Relaxed crystal structures

Pt4B (P4/nmm), relaxed in r2SCAN:
{"group": "P4/nmm", "origin": 2, "cell": {"a": 3.815, "c": 9.567}, "sites": [["Pt", "2a", 0.75, 0.25, 0], ["Pt", "2c", 0.25, 0.25, 0.4953], ["Pt", "4f", 0.75, 0.25, 0.2774], ["B", "2c", 0.25, 0.25, 0.1442]]}

Mg2Pt3B (P4332), relaxed in r2SCAN:
{"group": "P4_332", "cell": {"a": 6.964}, "sites": [["Mg", "8c", 0.2919, 0.2919, 0.2919], ["Pt", "12d", 0.125, 0.3156, 0.9344], ["B", "4b", 0.625, 0.625, 0.625]]}

MgPt3ZnB (P213), relaxed in r2SCAN:
{"group": "P2_13", "cell": {"a": 6.899}, "sites": [["Mg", "4a", 0.297, 0.297, 0.297], ["Zn", "4a", 0.9449, 0.9449, 0.9449], ["Pt", "12b", 0.1076, 0.3005, 0.9304], ["B", "4a", 0.63, 0.63, 0.63]]}

Hf2Pt6B (Fm-3m), relaxed in r2SCAN:
{"group": "Fm-3m", "cell": {"a": 8.241}, "sites": [["Hf", "8c", 0.25, 0.25, 0.25], ["Pt", "24e", 0.2577, 0, 0], ["B", "4a", 0, 0, 0]]}

Sc2Pt6B (Fm-3m), relaxed in r2SCAN:
{"group": "Fm-3m", "cell": {"a": 8.181}, "sites": [["Sc", "8c", 0.25, 0.25, 0.25], ["Pt", "24e", 0.2572, 0, 0], ["B", "4a", 0, 0, 0]]}

HfPt11B3 (P-6m2), relaxed in r2SCAN:
{"group": "P-6m2", "cell": {"a": 5.678, "c": 7.581}, "sites": [["Hf", "1a", 0, 0, 0], ["Pt", "3j", 0.4987, 0.5013, 0], ["Pt", "6n", 0.1689, 0.8311, 0.3134], ["Pt", "2i", "2/3", "1/3", 0.3082], ["B", "3k", 0.5049, 0.4951, 0.5]]}

Hf5Ru8Pt15B4 (P-6m2), relaxed in r2SCAN:
{"group": "P-6m2", "cell": {"a": 5.624, "c": 16.733}, "sites": [["Hf", "1a", 0, 0, 0], ["Pt", "3j", 0.4969, 0.5031, 0], ["Hf", "2i", "2/3", "1/3", 0.1377], ["Pt", "6n", 0.1663, 0.8337, 0.1392], ["Hf", "2h", "1/3", "2/3", 0.2797], ["Pt", "6n", 0.8326, 0.1674, 0.2786], ["Ru", "2i", "2/3", "1/3", 0.4123], ["Ru", "6n", 0.1629, 0.8371, 0.417], ["B", "1d", "1/3", "2/3", 0.5], ["B", "3k", 0.8282, 0.1718, 0.5]]}

Mg3Pt5B (P-62m), relaxed in r2SCAN:
{"group": "P-62m", "cell": {"a": 7.226, "c": 2.902}, "sites": [["Mg", "3g", 0.6042, 0, 0.5], ["Pt", "3f", 0.2284, 0, 0], ["Pt", "2c", "1/3", "2/3", 0], ["B", "1b", 0, 0, 0.5]]}

Mg3Pt3Au2B (P-62m), relaxed in revTPSS:
{"group": "P-62m", "cell": {"a": 7.196, "c": 3.02}, "sites": [["Mg", "3g", 0.6144, 0, 0.5], ["Pt", "3f", 0.2267, 0, 0], ["Au", "2c", "1/3", "2/3", 0], ["B", "1b", 0, 0, 0.5]]}
